Relaxed surfaces of ZrGeTe (P4/nmm)

Miller indices refer to the conventional cell with roughly a = 3.9 Å, c = 8.7 Å. A slab's termination, or an adsorbate's site, needn't be the most stable one. Unless it was free, the lattice is the bulk crystal's, which may come from another functional.

A (001) slab (4 Ge, 4 Te and 4 Zr atoms), relaxed in r2SCAN:
12
Lattice="3.7636 0 0 0 3.7636 0 0 0 32.0613" pbc="T T F"
Te 2.823 2.823 7.49
Zr 0.941 0.941 8.819
Ge 2.823 0.941 10.977
Ge 0.941 2.823 10.977
Zr 2.823 2.823 13.138
Te 0.941 0.941 14.451
Te 2.823 2.823 17.61
Zr 0.941 0.941 18.924
Ge 2.823 0.941 21.084
Ge 0.941 2.823 21.084
Zr 2.823 2.823 23.242
Te 0.941 0.941 24.571
